Relaxed point defects in AgCuInGaTe4 (I-4)

Each is one defect in a periodic cell, named by the atoms that it adds and removes. Nearby atoms may have rearranged, and its site needn't be the most stable one. Unless it was free, the lattice is the bulk crystal's, which may come from another functional.

One Te vacancy (Ag6Cu6Ga6In6Te23, charge +2), relaxed in r2SCAN:
47
Lattice="3.1458 -9.4375 -6.1638 3.1458 9.4375 -6.1638 9.4375 -3.1458 6.1638" pbc="T T T"
Cu 6.335 -3.18 -9.258
Te 4.893 -1.608 -7.794
Te 7.712 -4.693 -7.728
Te 4.828 4.634 -7.707
Te 11.188 -1.676 -7.649
Ga 6.267 -6.304 -6.229
Ag 9.37 -3.175 -6.154
Ag 3.188 -3.123 -6.156
Ga 5.882 -0.361 -5.779
Te 14.196 -1.441 -4.665
Te 7.985 -7.584 -4.645
Te 4.751 -4.849 -4.638
Te 10.983 -4.834 -4.632
Te 7.903 -1.42 -4.581
Te 10.946 1.346 -4.625
Te 4.587 1.481 -4.571
Te 7.847 4.883 -4.62
Te 4.675 7.693 -4.646
In 6.789 -9.77 -3.532
Cu 2.796 -5.869 -3.489
Cu 9.543 -6.271 -3.075
In 12.536 -3.079 -3.071
Cu 3.118 -0.018 -3.075
Cu 9.403 0.013 -3.053
In 12.549 3.128 -3.097
Cu 9.411 6.272 -3.092
In 6.306 -3.172 -2.995
In 6.334 3.118 -3.029
Te 8.109 -4.76 -1.569
Te 1.713 1.502 -1.552
Te 10.841 4.757 -1.567
Te 10.894 -7.802 -1.543
Te 4.55 -1.524 -1.543
Te 10.816 -1.506 -1.531
Te 8.031 1.509 -1.502
Ga 3.12 -3.173 -0.071
Ga 9.466 -9.405 -0.033
Ga 9.45 -3.137 0.033
Ag 6.27 -0.017 0.031
Ag 12.5 0.022 -0.006
Ga 9.444 3.166 0.004
Ag 12.577 6.262 -0.033
Ag 6.642 -5.969 0.338
Te 11.055 -4.582 1.553
Te 7.81 -1.743 1.563
Te 11.051 1.758 1.561
In 9.441 -0.004 3.075

One Te vacancy (Ag6Cu6Ga6In6Te23, charge -2), relaxed in r2SCAN:
47
Lattice="3.1458 -9.4375 -6.1638 3.1458 9.4375 -6.1638 9.4375 -3.1458 6.1638" pbc="T T T"
Cu 6.247 -3.096 -9.262
In 8.995 0.638 -8.76
Te 11.09 -1.553 -7.865
Te 7.702 -4.632 -7.718
Te 4.984 -1.526 -7.651
Te 4.859 4.613 -7.654
Ga 6.676 0.557 -6.456
Ga 12.576 -0.143 -6.265
Ga 6.407 -6.331 -6.176
Ag 3.223 -3.144 -6.222
Ag 9.506 -3.092 -6.185
Ag 3.125 3.056 -6.075
Ga 6.237 6.321 -6.105
Ag 3.219 9.284 -6.122
Te 7.872 -1.409 -4.693
Te 7.922 -7.776 -4.647
Te 4.761 -4.884 -4.636
Te 10.972 -4.892 -4.648
Te 14.219 -1.491 -4.644
Te 4.636 1.328 -4.564
Te 10.982 1.268 -4.633
Te 7.839 4.784 -4.626
Te 4.782 7.73 -4.475
Cu 2.858 -5.957 -3.411
Cu 9.446 -6.355 -3.158
In 6.34 -3.088 -3.109
Cu 9.412 -0.139 -3.107
In 6.17 3.069 -3.066
In 12.562 3.063 -3.089
Cu 9.373 6.233 -3.085
In 12.633 -3.252 -3.041
Cu 3.075 -0.015 -3.039
Te 8.056 -4.803 -1.598
Te 8.046 1.491 -1.603
Te 10.848 4.727 -1.566
Te 10.851 -7.837 -1.546
Te 4.536 -1.57 -1.54
Te 10.874 -1.59 -1.539
Te 1.696 1.531 -1.503
Ga 9.448 -3.195 0.007
Ag 6.32 -0.035 -0.033
Ga 9.418 3.105 -0.018
Ag 6.517 -6.184 0.195
Te 11.049 1.732 1.55
Te 11.057 -4.628 1.561
Te 7.813 -1.796 1.554
In 9.435 -0.018 3.071

One Te vacancy (Ag6Cu6Ga6In6Te23, charge +1, atomic moments summing to 0.6 μB), relaxed in r2SCAN:
47
Lattice="3.1458 -9.4375 -6.1638 3.1458 9.4375 -6.1638 9.4375 -3.1458 6.1638" pbc="T T T"
Cu 6.351 -3.184 -9.299
In 9.253 0.251 -9.042
Te 4.898 -1.641 -7.799
Te 11.142 -1.589 -7.796
Te 7.735 -4.682 -7.732
Te 4.872 4.66 -7.699
Ga 6.38 -6.338 -6.188
Ag 3.17 -3.158 -6.17
Ag 9.493 -3.145 -6.226
Ag 3.196 9.348 -6.185
Ga 5.931 -0.355 -5.822
Te 4.777 -4.863 -4.666
Te 14.234 -1.449 -4.681
Te 7.878 4.861 -4.651
Te 7.929 -7.736 -4.607
Te 10.984 -4.867 -4.636
Te 7.932 -1.447 -4.612
Te 10.968 1.327 -4.638
Te 4.611 1.461 -4.583
Te 4.725 7.729 -4.569
Cu 2.837 -5.885 -3.478
Cu 9.487 -6.332 -3.15
In 12.562 -3.102 -3.109
Cu 3.118 -0.009 -3.065
Cu 9.409 0.002 -3.065
In 12.554 3.113 -3.092
Cu 9.405 6.272 -3.111
In 6.3 -3.172 -3.014
In 6.343 3.134 -3.045
Te 10.867 -7.823 -1.556
Te 8.118 -4.773 -1.604
Te 10.836 -1.53 -1.552
Te 10.841 4.769 -1.58
Te 4.562 -1.522 -1.549
Te 1.736 1.524 -1.534
Te 8.035 1.509 -1.513
Ga 9.44 -9.495 -0.077
Ga 9.457 -3.156 0.021
Ga 3.123 -3.107 -0.005
Ag 6.3 -0.034 0.018
Ag 12.531 0.014 -0.037
Ga 9.463 3.16 -0.004
Ag 6.626 -6.039 0.259
Te 11.06 1.733 1.548
Te 11.064 -4.591 1.553
Te 7.827 -1.755 1.557
In 9.45 -0.009 3.084

One Ga vacancy (Ag6Cu6Ga5In6Te24, charge -3), relaxed in r2SCAN:
47
Lattice="3.1458 -9.4375 -6.1638 3.1458 9.4375 -6.1638 9.4375 -3.1458 6.1638" pbc="T T T"
Ag 6.274 0.001 -12.276
Cu 6.17 -3.098 -9.202
Te 7.69 -4.619 -7.699
Te 11.151 -1.597 -7.746
Te 4.899 4.657 -7.698
Te 4.984 -1.491 -7.618
Te 7.597 1.489 -7.612
Ag 3.236 -3.101 -6.279
Ga 6.286 -6.234 -6.154
Ga 12.576 -0.032 -6.151
Ag 9.338 3.087 -6.248
Ag 9.39 -3.04 -6.073
Ag 3.201 3.078 -6.064
Te 7.924 -7.706 -4.663
Te 10.95 -4.869 -4.65
Te 7.789 -1.314 -4.703
Te 4.783 1.319 -4.707
Te 4.688 -4.839 -4.59
Te 14.185 -1.399 -4.559
Te 10.947 1.398 -4.614
Te 7.872 4.84 -4.593
Te 4.687 7.698 -4.575
Cu 9.431 -6.287 -3.098
In 6.44 -3.086 -3.147
Cu 9.429 -0.152 -3.146
Cu 3.184 0.116 -3.13
In 6.118 3.082 -3.13
Cu 9.415 6.277 -3.093
In 6.216 -9.296 -3.021
Cu 3.268 -6.332 -3.027
In 12.651 -3.281 -3.006
Te 4.56 -1.551 -1.589
Te 8.039 1.526 -1.635
Te 10.848 -7.821 -1.537
Te 8.027 -4.797 -1.51
Te 10.895 -1.55 -1.545
Te 1.724 1.537 -1.519
Te 10.852 4.75 -1.542
Ag 6.312 -0.007 -0.075
Ga 9.48 -3.163 -0.014
Ga 3.159 -3.124 0.013
Ga 9.386 3.115 -0.02
Te 7.828 -1.747 1.537
Te 11.043 1.732 1.523
Te 11.094 -4.562 1.563
In 9.459 -6.317 3.075
In 9.444 0.005 3.083

One Ga vacancy (Ag6Cu6Ga5In6Te24, charge -2, atomic moments summing to 0.7 μB), relaxed in r2SCAN:
47
Lattice="3.1458 -9.4375 -6.1638 3.1458 9.4375 -6.1638 9.4375 -3.1458 6.1638" pbc="T T T"
Ag 6.284 0.006 -12.271
Cu 6.172 -3.103 -9.2
Te 7.688 -4.625 -7.708
Te 11.144 -1.594 -7.743
Te 4.901 4.65 -7.697
Te 4.981 -1.501 -7.617
Te 7.595 1.486 -7.605
Ag 3.23 -3.099 -6.268
Ag 9.349 3.084 -6.257
Ga 6.291 -6.246 -6.159
Ga 12.583 -0.032 -6.161
Ag 9.388 -3.043 -6.096
Ag 3.193 3.078 -6.092
Ga 6.292 6.31 -6.143
Te 7.926 -7.705 -4.66
Te 10.94 -4.867 -4.65
Te 7.8 -1.29 -4.68
Te 4.776 1.294 -4.692
Te 4.683 -4.846 -4.601
Te 14.195 -1.393 -4.56
Te 10.955 1.404 -4.623
Te 7.882 4.839 -4.602
Te 4.681 7.701 -4.567
Cu 9.435 -6.289 -3.095
In 6.4 -3.085 -3.139
Cu 9.433 -0.116 -3.132
Cu 3.186 0.098 -3.117
In 6.154 3.083 -3.128
Cu 9.41 6.275 -3.09
In 6.216 -9.289 -3.027
Cu 3.274 -6.328 -3.023
In 12.664 -3.286 -3.031
Te 10.897 -1.56 -1.557
Te 4.553 -1.546 -1.573
Te 8.042 1.523 -1.611
Te 10.851 -7.815 -1.537
Te 8.018 -4.791 -1.53
Te 1.723 1.533 -1.528
Te 10.858 4.764 -1.538
Ag 6.312 -0.009 -0.058
Ga 9.463 -3.164 -0.019
Ga 9.402 3.131 -0.024
Te 7.82 -1.752 1.539
Te 11.052 1.728 1.531
Te 11.086 -4.565 1.554
In 9.455 -6.312 3.076
In 9.434 0.001 3.081

One In vacancy (Ag6Cu6Ga6In5Te24, charge -3), relaxed in r2SCAN:
47
Lattice="3.1458 -9.4375 -6.1638 3.1458 9.4375 -6.1638 9.4375 -3.1458 6.1638" pbc="T T T"
Cu 6.404 -3.21 -9.175
Cu 6.273 3.142 -9.203
Te 4.924 -1.635 -7.73
Te 11.166 -1.632 -7.731
Te 7.692 1.606 -7.657
Te 4.886 4.698 -7.659
Ag 9.306 -3.229 -6.288
Ga 6.34 -6.145 -6.244
Ga 12.552 0.002 -6.166
Ga 6.166 0.045 -6.058
Ag 3.238 3.025 -6.058
Ag 9.341 3.27 -6.064
Te 7.887 -7.701 -4.659
Te 10.979 -4.896 -4.683
Te 4.656 -4.872 -4.589
Te 7.925 -1.435 -4.647
Te 14.177 -1.42 -4.597
Te 10.943 1.413 -4.606
Te 4.693 7.706 -4.626
Te 4.876 1.531 -4.429
Te 7.717 4.771 -4.432
Cu 3.191 0.089 -3.169
Cu 9.385 6.231 -3.168
In 6.27 -9.408 -3.083
Cu 9.429 -6.282 -3.131
In 12.56 -3.209 -3.068
In 6.283 -3.104 -3.081
In 12.591 3.145 -3.06
Cu 9.364 0.027 -3.008
Te 7.922 1.702 -1.744
Te 4.688 4.547 -1.734
Te 10.852 -7.83 -1.571
Te 4.548 -1.487 -1.557
Te 8.008 -4.773 -1.546
Te 10.867 -1.519 -1.54
Te 1.735 1.54 -1.533
Te 10.83 4.751 -1.547
Ag 6.403 0.094 -0.123
Ga 9.4 2.981 -0.089
Ag 12.59 -6.275 -0.017
Ga 9.424 -3.13 -0.007
Ag 12.575 6.28 -0.014
Ga 3.297 -3.176 0.085
Te 7.789 -1.719 1.531
Te 11.103 1.74 1.549
Te 11.053 -4.534 1.551
In 9.478 -0.01 3.044

One In vacancy (Ag6Cu6Ga6In5Te24, charge -2, atomic moments summing to 0.7 μB), relaxed in r2SCAN:
47
Lattice="3.1458 -9.4375 -6.1638 3.1458 9.4375 -6.1638 9.4375 -3.1458 6.1638" pbc="T T T"
Cu 6.37 -3.193 -9.204
Cu 6.287 3.146 -9.2
Te 7.813 -4.836 -7.873
Te 4.905 -1.647 -7.726
Te 11.166 -1.636 -7.728
Te 7.7 1.614 -7.652
Te 4.884 4.691 -7.665
Ag 9.33 -3.219 -6.263
Ga 6.336 -6.168 -6.24
Ga 12.559 -0.002 -6.174
Ga 6.169 0.048 -6.086
Ag 3.254 3.027 -6.049
Ag 9.336 3.282 -6.049
Te 7.89 -7.705 -4.657
Te 10.973 -4.9 -4.669
Te 4.659 -4.876 -4.597
Te 7.913 -1.433 -4.65
Te 14.193 -1.41 -4.599
Te 10.947 1.421 -4.614
Te 4.694 7.697 -4.627
Te 4.882 1.515 -4.423
Te 7.701 4.771 -4.415
Cu 3.198 0.086 -3.159
Cu 9.382 6.229 -3.173
In 6.269 -9.41 -3.081
Cu 9.423 -6.288 -3.122
In 12.569 -3.192 -3.087
In 6.28 -3.115 -3.081
Cu 9.387 0.004 -3.042
Te 7.929 1.656 -1.737
Te 10.852 -7.826 -1.566
Te 4.552 -1.49 -1.553
Te 10.837 4.763 -1.55
Te 8.002 -4.778 -1.543
Te 10.875 -1.505 -1.532
Te 1.735 1.535 -1.54
Ag 6.398 0.082 -0.101
Ga 9.393 3.014 -0.103
Ag 12.579 -6.276 0
Ga 9.423 -3.132 -0.017
Ag 12.582 6.284 -0.005
Ga 3.294 -3.187 0.068
Te 7.788 -1.728 1.532
Te 11.093 1.732 1.53
Te 11.058 -4.523 1.553
In 9.467 -0.009 3.045
In 9.451 -6.289 3.095

One interstitial Te atom (Ag6Cu6Ga6In6Te25, charge -2), relaxed in r2SCAN:
49
Lattice="3.1458 -9.4375 -6.1638 3.1458 9.4375 -6.1638 9.4375 -3.1458 6.1638" pbc="T T T"
Cu 6.366 -2.993 -9.345
In 8.569 -1.278 -8.254
Te 7.634 -4.672 -7.808
Te 4.983 4.574 -7.784
Te 4.911 -1.556 -7.705
Te 7.838 1.614 -7.661
Te 11.673 -2.194 -6.98
Ga 6.253 -6.315 -6.27
Ag 3.209 -3.181 -6.228
Ga 6.258 0.192 -6.167
Ga 6.181 6.286 -6.197
Ag 9.175 -3.163 -6.048
Te 4.516 7.773 -4.96
Te 8.067 -7.522 -4.898
Te 11.116 1.39 -4.685
Te 7.864 4.94 -4.657
Te 4.739 -4.865 -4.646
Te 11.003 -4.902 -4.578
Te 4.593 1.475 -4.591
Te 14.489 -1.416 -4.498
Te 7.807 -1.304 -4.527
In 12.686 -3.115 -3.162
Cu 9.57 0.018 -3.172
Te 7.975 -9.849 -3.102
Cu 9.444 -6.294 -3.097
Cu 3.097 -0.013 -3.109
In 6.296 3.172 -3.114
Cu 3.393 -6.303 -3.02
In 6.279 -3.123 -3.045
In 12.655 3.097 -3.02
Te 10.767 4.789 -1.832
Te 1.645 1.555 -1.665
Te 8.137 1.575 -1.682
Te 10.899 -7.823 -1.576
Te 8.051 -4.767 -1.57
Te 4.498 -1.538 -1.56
Te 10.925 -1.534 -1.615
Ag 6.364 0.034 -0.234
Ga 9.542 -3.169 -0.057
Ga 9.462 3.24 -0.095
Ag 12.575 0.077 -0.05
Ga 9.691 -9.502 0.101
Ag 6.339 -6.256 0.067
Te 7.884 -1.723 1.369
Te 11.107 -4.617 1.491
Te 11.063 1.832 1.472
Cu 6.038 -2.801 2.919
In 9.423 0.06 2.925
Ag 9.249 -3.102 5.902

One interstitial Te atom (Ag6Cu6Ga6In6Te25, charge -1, atomic moments summing to 0.7 μB), loosely relaxed in r2SCAN:
49
Lattice="3.1458 -9.4375 -6.1638 3.1458 9.4375 -6.1638 9.4375 -3.1458 6.1638" pbc="T T T"
Cu 6.324 -3.006 -9.324
In 8.602 -1.149 -8.437
Te 7.654 -4.647 -7.83
Te 4.89 -1.586 -7.687
Te 5 4.58 -7.741
Te 7.796 1.548 -7.623
Te 11.692 -2.19 -7.013
Ga 6.252 -6.266 -6.267
Ag 3.181 -3.209 -6.21
Ag 9.185 -3.021 -6.207
Ga 6.242 6.293 -6.176
Ga 6.2 0.142 -6.115
Te 4.472 7.731 -4.954
Te 8.051 -7.483 -4.895
Te 11.088 1.383 -4.666
Te 7.897 4.905 -4.655
Te 4.712 -4.882 -4.627
Te 10.96 -4.861 -4.623
Te 4.574 1.486 -4.573
Te 14.451 -1.412 -4.479
Te 7.808 -1.316 -4.542
Te 7.995 -9.879 -3.178
In 12.659 -3.139 -3.153
Cu 9.551 -0.002 -3.151
Cu 9.465 -6.275 -3.11
Cu 3.11 -0.02 -3.085
In 6.312 3.161 -3.107
Cu 3.378 -6.33 -2.988
In 6.276 -3.144 -3.049
In 12.688 3.064 -3.049
Te 10.843 4.755 -1.806
Te 1.679 1.573 -1.651
Te 8.144 1.58 -1.666
Te 10.879 -7.836 -1.581
Te 8.053 -4.775 -1.573
Te 10.924 -1.54 -1.599
Te 4.537 -1.521 -1.543
Ag 6.372 0.069 -0.195
Ga 9.547 -3.19 -0.054
Ga 9.463 3.254 -0.085
Ag 6.349 -6.287 0.036
Ag 12.561 0.089 -0.041
Ga 9.667 -9.48 0.124
Te 7.899 -1.733 1.366
Te 11.123 -4.617 1.508
Te 11.035 1.824 1.489
Cu 6.082 -2.839 2.905
In 9.419 0.041 2.943
Ag 9.257 -3.037 5.918

One interstitial Ga atom (Ag6Cu6Ga7In6Te24, charge +3), relaxed in r2SCAN:
49
Lattice="3.1458 -9.4375 -6.1638 3.1458 9.4375 -6.1638 9.4375 -3.1458 6.1638" pbc="T T T"
Cu 6.295 -3.119 -9.294
In 9.12 0.058 -9.229
Cu 6.254 3.176 -9.245
Te 7.732 -4.646 -7.802
Te 4.901 -1.623 -7.746
Te 11.088 -1.522 -7.72
Te 4.891 4.717 -7.725
Te 7.622 1.726 -7.624
Ga 6.216 -6.174 -6.346
Ga 6.25 0.007 -6.161
Ag 3.195 3.143 -6.202
Ag 9.332 -3.267 -6.05
Ag 3.237 -3.065 -6.108
Ga 12.546 0.009 -5.973
Te 7.937 -1.371 -4.662
Te 4.644 7.688 -4.692
Te 4.673 -4.913 -4.638
Te 10.985 -4.901 -4.616
Te 14.23 -1.429 -4.599
Te 4.658 1.409 -4.626
Te 7.918 4.904 -4.582
Te 7.766 -7.649 -4.537
Te 10.913 1.462 -4.548
Ga 9.414 -9.501 -3.289
Cu 9.444 -6.273 -3.078
In 12.595 -3.154 -3.082
In 6.314 -3.108 -3.144
Cu 3.223 -0.066 -3.103
Cu 9.381 0.016 -3.062
In 6.316 3.093 -3.1
Cu 9.421 6.323 -3.059
In 12.567 3.18 -3.047
Te 10.857 -7.951 -1.6
Te 7.988 -4.785 -1.585
Te 10.88 -1.487 -1.596
Te 4.648 -1.512 -1.498
Te 1.801 1.42 -1.534
Te 7.966 1.472 -1.479
Te 10.808 4.777 -1.534
Ga 9.577 -3.251 -0.208
Ag 6.296 -6.252 0.039
Ga 3.194 -3.147 -0.014
Ga 9.413 3.125 -0.024
Ag 12.544 6.288 -0.02
Ag 6.285 -0.003 0.237
Te 11.046 -4.558 1.533
Te 11.125 1.772 1.468
Te 7.992 -1.808 1.601
In 9.732 -0.032 3.035

One interstitial Ga atom (Ag6Cu6Ga7In6Te24, charge +2, atomic moments summing to 0.7 μB), relaxed in r2SCAN:
49
Lattice="3.1458 -9.4375 -6.1638 3.1458 9.4375 -6.1638 9.4375 -3.1458 6.1638" pbc="T T T"
Cu 6.294 -3.12 -9.302
In 9.203 0.04 -9.234
Cu 6.255 3.168 -9.235
Te 7.708 -4.65 -7.785
Te 4.909 -1.612 -7.75
Te 4.881 4.71 -7.714
Te 11.049 -1.579 -7.632
Te 7.647 1.7 -7.643
Ga 6.198 -6.171 -6.289
Ga 6.262 0.006 -6.157
Ag 3.18 3.135 -6.201
Ag 3.247 -3.072 -6.125
Ag 9.328 -3.273 -6.044
Ga 12.553 0.013 -6.011
Te 4.645 7.702 -4.687
Te 7.759 -7.639 -4.61
Te 4.654 -4.881 -4.608
Te 10.978 -4.925 -4.604
Te 7.919 -1.387 -4.635
Te 14.225 -1.424 -4.601
Te 4.664 1.416 -4.623
Te 10.921 1.457 -4.56
Te 7.919 4.914 -4.584
Ga 9.413 -9.505 -3.292
Cu 9.457 -6.354 -3.075
In 12.594 -3.16 -3.096
In 6.319 -3.131 -3.103
Cu 3.205 -0.034 -3.086
Cu 9.398 0.01 -3.067
In 6.307 3.119 -3.097
In 12.571 3.178 -3.053
Te 8.033 -4.808 -1.583
Te 10.879 -1.512 -1.593
Te 10.808 4.795 -1.557
Te 10.913 -7.893 -1.515
Te 4.618 -1.522 -1.517
Te 1.775 1.471 -1.546
Te 7.987 1.497 -1.512
Ga 9.589 -3.263 -0.151
Ag 6.296 -6.244 0.025
Ga 3.179 -3.144 -0.007
Ga 9.423 3.142 -0.031
Ag 6.29 0.002 0.137
Te 7.988 -1.825 1.526
Te 11.108 1.765 1.471
Te 11.085 -4.58 1.551
In 9.645 -0.018 3.027
Cu 6.258 -3.054 3.108
Ag 9.402 -3.135 6.127

One interstitial In atom (Ag6Cu6Ga6In7Te24, charge +1), relaxed in r2SCAN:
49
Lattice="3.1458 -9.4375 -6.1638 3.1458 9.4375 -6.1638 9.4375 -3.1458 6.1638" pbc="T T T"
Ag 6.296 0.017 -12.26
Cu 6.329 -3.109 -9.232
In 9.425 -0.034 -9.147
Te 7.717 -4.65 -7.706
Te 4.914 -1.613 -7.695
Te 11.24 -1.597 -7.689
Te 7.716 1.636 -7.669
Te 4.91 4.687 -7.701
Ga 6.24 -6.205 -6.183
Ag 9.428 -3.072 -6.222
Ag 3.191 3.146 -6.193
Ag 3.181 -3.088 -6.141
Ga 6.302 0.012 -6.141
Ga 12.574 0.014 -6.053
Ag 9.432 3.164 -6.126
Ga 6.295 6.298 -6.134
Te 7.766 -7.654 -4.584
Te 4.649 -4.856 -4.604
Te 11.017 -4.734 -4.637
Te 7.923 -1.409 -4.611
Te 14.232 -1.391 -4.566
Te 4.668 1.414 -4.623
Te 10.949 1.437 -4.566
Te 7.919 4.904 -4.597
Te 4.706 7.727 -4.593
Cu 9.448 -6.212 -3.052
In 6.319 -3.161 -3.098
Cu 3.145 0.023 -3.101
Cu 9.46 -0.036 -3.094
In 6.262 3.177 -3.126
Cu 3.175 -6.281 -3.048
In 12.637 -3.089 -2.997
Te 8.083 1.588 -1.65
Te 4.51 -1.585 -1.617
Te 10.933 4.822 -1.567
Te 8.015 -4.767 -1.524
Te 10.851 -1.512 -1.515
Te 1.785 1.481 -1.483
Te 10.869 -7.825 -1.403
Ag 6.184 -0.072 -0.152
Ga 9.463 -3.173 -0.008
Ga 9.569 3.217 -0.021
Te 11.075 -4.542 1.548
Te 7.848 -1.793 1.539
In 7.667 1.539 1.533
Te 11.186 1.739 1.557
In 9.485 -6.289 3.082
Cu 6.313 -3.149 3.084
In 9.549 -0.047 3.159

Te in place of one Ag atom (Ag5Cu6Ga6In6Te25, charge +3), loosely relaxed in r2SCAN:
48
Lattice="3.1458 -9.4375 -6.1638 3.1458 9.4375 -6.1638 9.4375 -3.1458 6.1638" pbc="T T T"
Te 6.283 0 -12.296
Cu 6.253 -3.178 -9.234
Cu 6.298 3.156 -9.214
Te 7.685 -4.694 -7.724
Te 4.896 -1.632 -7.716
Te 11.157 -1.65 -7.733
Te 7.672 1.611 -7.687
Te 4.863 4.648 -7.691
Ag 3.18 -3.141 -6.163
Ag 9.404 -3.144 -6.188
Ga 6.283 -0.028 -6.136
Ga 6.339 -6.221 -6.035
Te 7.958 -7.705 -4.607
Te 4.656 -4.859 -4.58
Te 10.919 -4.861 -4.628
Te 7.914 -1.428 -4.627
Te 4.657 1.403 -4.622
Te 10.954 1.388 -4.607
Te 7.925 4.845 -4.616
Te 14.049 -1.265 -4.527
Te 4.828 7.53 -4.501
Cu 9.426 -6.261 -3.072
In 6.318 -3.141 -3.068
Cu 3.158 -0.021 -3.092
Cu 9.415 -0.018 -3.102
In 6.277 3.116 -3.087
In 6.335 -9.353 -3.02
In 12.511 -3.226 -2.996
Te 10.759 4.653 -1.651
Te 4.587 -1.502 -1.553
Te 10.832 -1.51 -1.552
Te 8.049 1.524 -1.574
Te 1.849 1.658 -1.642
Te 10.853 -7.759 -1.541
Te 8.028 -4.764 -1.531
Ga 9.355 -9.367 -0.119
Ga 3.251 -3.206 -0.093
Ag 6.309 -6.313 -0.033
Ga 9.439 -3.138 -0.01
Ag 6.319 0.008 -0.012
Ag 12.568 -0.038 -0.007
Ga 9.366 3.085 0.093
Te 11.09 -4.533 1.515
Te 7.812 -1.746 1.532
Te 11.067 1.708 1.536
In 9.548 -6.337 2.974
Cu 6.279 -3.14 3.043
In 9.334 0.056 3.027

Te in place of one Ag atom (Ag5Cu6Ga6In6Te25, charge +1), loosely relaxed in r2SCAN:
48
Lattice="3.1458 -9.4375 -6.1638 3.1458 9.4375 -6.1638 9.4375 -3.1458 6.1638" pbc="T T T"
Cu 6.202 -3.22 -9.267
Te 7.764 -4.622 -7.753
Te 4.863 -1.635 -7.75
Te 11.189 -1.599 -7.764
Te 7.647 1.62 -7.729
Te 4.8 4.68 -7.703
Ag 3.155 -3.124 -6.15
Ag 9.487 -3.102 -6.206
Ga 6.279 -0.03 -6.186
Ga 6.408 -6.175 -6.119
Te 3.752 -8.939 -5.671
Te 10.922 -4.913 -4.677
Te 7.909 -1.433 -4.658
Te 7.949 -7.71 -4.633
Te 4.678 -4.868 -4.621
Te 4.651 1.377 -4.648
Te 10.91 1.41 -4.616
Te 7.94 4.797 -4.629
Te 14.022 -1.205 -4.484
Te 4.857 7.473 -4.492
In 6.293 -9.37 -3.076
Cu 9.43 -6.284 -3.094
In 12.511 -3.225 -3.1
In 6.315 -3.148 -3.098
Cu 3.171 -0.085 -3.127
Cu 9.401 -0.027 -3.103
In 6.284 3.091 -3.103
In 12.477 3.176 -3.058
Cu 9.416 6.192 -3.057
Cu 3.138 -6.187 -3.029
Te 1.945 1.713 -1.693
Te 8.018 -4.782 -1.56
Te 4.557 -1.568 -1.553
Te 10.819 -1.559 -1.577
Te 7.96 1.434 -1.563
Te 10.84 -7.774 -1.533
Te 10.791 4.732 -1.476
Ga 9.342 -9.377 -0.071
Ag 6.292 -6.339 -0.054
Ga 3.218 -3.274 -0.074
Ga 9.367 3.084 -0.07
Ga 9.431 -3.169 -0.005
Ag 6.273 -0.08 0.024
Ag 12.537 -0.054 -0.016
Te 10.997 1.683 1.506
Te 11.017 -4.593 1.561
Te 7.782 -1.814 1.562
In 9.306 0.023 3.019

Te in place of one Cu atom (Ag6Cu5Ga6In6Te25, charge +3), loosely relaxed in r2SCAN:
48
Lattice="3.1458 -9.4375 -6.1638 3.1458 9.4375 -6.1638 9.4375 -3.1458 6.1638" pbc="T T T"
Cu 6.305 -3.188 -9.243
Te 11.162 -1.655 -7.752
Te 7.743 -4.676 -7.742
Te 4.916 -1.634 -7.743
Te 4.66 4.835 -7.48
Te 7.914 1.447 -7.422
Ga 6.381 -6.352 -6.257
Ag 9.448 -3.159 -6.197
Ga 6.19 -0.101 -6.031
Te 4.861 -4.614 -4.873
Te 14.034 -1.633 -4.853
Te 10.937 -4.899 -4.659
Te 7.924 -7.693 -4.625
Te 7.945 -1.451 -4.617
Te 4.653 1.408 -4.566
Te 10.976 1.351 -4.583
Te 7.938 4.864 -4.593
Te 4.645 7.701 -4.582
In 6.348 -9.476 -3.156
Te 3.123 -6.277 -3.088
Cu 9.437 -6.284 -3.113
Cu 3.125 0.011 -3.058
Cu 9.405 -0.026 -3.075
In 6.326 3.122 -3.065
In 12.475 -3.253 -3.003
In 6.373 -3.076 -2.951
Te 10.852 -7.807 -1.601
Te 10.834 -1.521 -1.553
Te 1.723 1.539 -1.562
Te 8.08 -4.775 -1.541
Te 4.545 -1.494 -1.534
Te 8.038 1.506 -1.548
Te 10.813 4.771 -1.546
Ga 9.355 -9.362 -0.131
Ag 12.464 -6.176 -0.107
Ag 0.086 -0.093 -0.098
Ga 9.429 -3.117 0.018
Ag 6.301 0.014 -0.008
Ga 9.427 3.121 -0.005
Ag 6.44 -6.226 0.096
Ga 3.246 -3.062 0.109
Ag 12.483 -0.087 0.097
Te 7.806 -1.721 1.534
Te 11.065 -4.518 1.555
Te 11.05 1.751 1.56
In 9.353 -6.196 2.982
In 9.432 -0.011 3.048
Cu 6.317 -3.14 3.056

Te in place of one Cu atom (Ag6Cu5Ga6In6Te25, charge +1), loosely relaxed in r2SCAN:
48
Lattice="3.1458 -9.4375 -6.1638 3.1458 9.4375 -6.1638 9.4375 -3.1458 6.1638" pbc="T T T"
Cu 6.272 -3.177 -9.269
Te 7.722 -4.707 -7.794
Te 11.147 -1.726 -7.763
Te 4.829 -1.631 -7.8
Te 4.7 4.817 -7.494
Te 8.094 1.305 -7.276
Ga 6.333 -6.363 -6.3
Ag 9.398 -3.189 -6.187
Ga 12.513 -0.105 -6.21
Ag 15.61 -3.067 -6.146
Ga 6.197 -0.154 -6.11
Te 4.882 -4.542 -4.973
Te 10.917 -4.941 -4.665
Te 7.865 -7.713 -4.645
Te 7.943 -1.443 -4.604
Te 14.091 -1.386 -4.614
Te 4.66 1.374 -4.624
Te 11.012 1.354 -4.571
Te 7.877 4.912 -4.616
Te 4.572 7.767 -4.604
In 12.52 -3.168 -3.194
In 6.332 -9.528 -3.139
Cu 9.416 -6.343 -3.132
Cu 3.112 0.001 -3.093
Cu 9.433 -0.015 -3.085
In 6.315 3.106 -3.125
In 6.359 -3.096 -2.996
Te 3.906 -5.799 -2.552
Te 10.762 -7.908 -1.599
Te 8.067 -4.802 -1.573
Te 10.824 -1.573 -1.588
Te 4.52 -1.515 -1.556
Te 1.673 1.49 -1.574
Te 8.019 1.497 -1.576
Te 10.847 4.754 -1.55
Ag 12.357 -6.188 -0.204
Ga 9.416 -3.143 -0.021
Ag 6.27 0.003 -0.03
Ga 9.413 3.124 -0.039
Ga 3.128 -3.026 0.09
Ag 12.466 -0.113 0.054
Ag 6.504 -6.136 0.218
Te 11.037 -4.543 1.539
Te 7.787 -1.747 1.505
Te 11.026 1.721 1.528
In 9.383 -6.254 3.017
In 9.405 -0.023 3.044
Cu 6.327 -3.181 3.058
